Relaxed crystal structures

Rb4(O2)3 (R3c), relaxed in r2SCAN:
{"group": "R3c", "cell": {"a": 13.232, "c": 7.734}, "sites": [["Rb", "6a", 0, 0, 0], ["Rb", "18b", 0.0376, 0.4676, 0.3458], ["O", "18b", 0.1026, 0.4145, 0.9956], ["O", "18b", 0.1798, 0.0556, 0.2513]]}

RbO2 (I4/mmm), relaxed in r2SCAN:
{"group": "I4/mmm", "cell": {"a": 4.131, "c": 7.09}, "sites": [["Rb", "2a", 0, 0, 0], ["O", "4e", 0, 0, 0.4059]]}

Rb2O9 (C2), relaxed in r2SCAN:
{"group": "C2", "cell": {"a": 9.345, "b": 7.948, "c": 5.293, "beta": 95.23}, "sites": [["Rb", "4c", 0.2065, 0, 0.227], ["O", "2a", 0, 0.6852, 0], ["O", "4c", 0.0085, 0.3657, 0.2531], ["O", "4c", 0.0528, 0.2171, 0.7576], ["O", "4c", 0.0652, 0.7753, 0.833], ["O", "4c", 0.149, 0.3635, 0.275]]}

RbO4 (I422), relaxed in r2SCAN:
{"group": "I422", "cell": {"a": 9.198, "c": 7.557}, "sites": [["Rb", "2a", 0, 0, 0], ["Rb", "4c", 0, 0.5, 0], ["O", "8j", 0.2143, 0.7143, 0.25], ["O", "16k", 0.0746, 0.7431, 0.2261]]}

RbO3 (Amm2), relaxed in r2SCAN:
{"group": "Amm2", "cell": {"a": 3.818, "b": 5.736, "c": 7.062}, "sites": [["Rb", "2b", 0.5, 0, 0.729], ["O", "2a", 0, 0, 0.1246], ["O", "4d", 0, 0.1962, 0.0193]]}

Rb4O15 (P1), relaxed in r2SCAN:
{"group": "P1", "cell": {"a": 8.725, "b": 8.934, "c": 4.715, "alpha": 99.91, "beta": 88.53, "gamma": 66.81}, "sites": [["Rb", "1a", 0.1, 0.31, 0.5], ["Rb", "1a", 0.3685, 0.8013, 0.496], ["Rb", "1a", 0.9039, 0.7779, 0.621], ["Rb", "1a", 0.6616, 0.2843, 0.571], ["O", "1a", 0.1878, -0.0113, 0.0583], ["O", "1a", 1.0105, 1.0172, 0.4346], ["O", "1a", 1.047, -0.0225, 0.1437], ["O", "1a", 0.4641, 0.2835, 0.099], ["O", "1a", 0.4267, 0.1228, 0.721], ["O", "1a", 0.3783, 0.2008, 0.9914], ["O", "1a", 0.7362, 0.5566, 0.4054], ["O", "1a", 0.8627, 0.3333, 1.0472], ["O", "1a", 0.7558, 0.493, 0.1193], ["O", "1a", 0.217, 0.5847, 0.0035], ["O", "1a", 0.264, 0.5633, 0.722], ["O", "1a", 0.0811, 0.5549, 0.0535], ["O", "1a", 0.7068, 0.9703, 0.1812], ["O", "1a", 0.5874, 0.8167, 0.9436], ["O", "1a", 0.5837, 0.9204, 0.1775]]}

Rb4O15 (P1), relaxed in r2SCAN:
{"group": "P1", "cell": {"a": 5.444, "b": 6.828, "c": 10.01, "alpha": 104.24, "beta": 75.35, "gamma": 89.17}, "sites": [["Rb", "1a", 0.4, 0.4, 0.2], ["Rb", "1a", 0.8558, 0.8839, 0.3823], ["Rb", "1a", 0.2268, 0.1674, 0.655], ["Rb", "1a", 0.6421, 0.6504, 0.837], ["O", "1a", 0.7614, 0.3113, 0.5703], ["O", "1a", 0.8436, 0.4215, 0.3717], ["O", "1a", 0.7698, 0.4679, 0.5116], ["O", "1a", 0.3012, 0.7344, 0.4797], ["O", "1a", 0.1995, 0.6688, 0.6947], ["O", "1a", 0.2493, 0.5969, 0.5546], ["O", "1a", 0.719, -0.0141, 0.7006], ["O", "1a", 0.7437, 0.2319, 0.8907], ["O", "1a", 0.6072, 0.0921, 0.8346], ["O", "1a", 0.9105, 0.55, 0.1249], ["O", "1a", 1.2355, 0.4186, 0.9389], ["O", "1a", 1.0277, 0.5441, -0.0078], ["O", "1a", 0.3657, 1.0629, 0.3362], ["O", "1a", 0.3401, 0.8221, 0.1427], ["O", "1a", 0.4897, 0.9367, 0.2104]]}
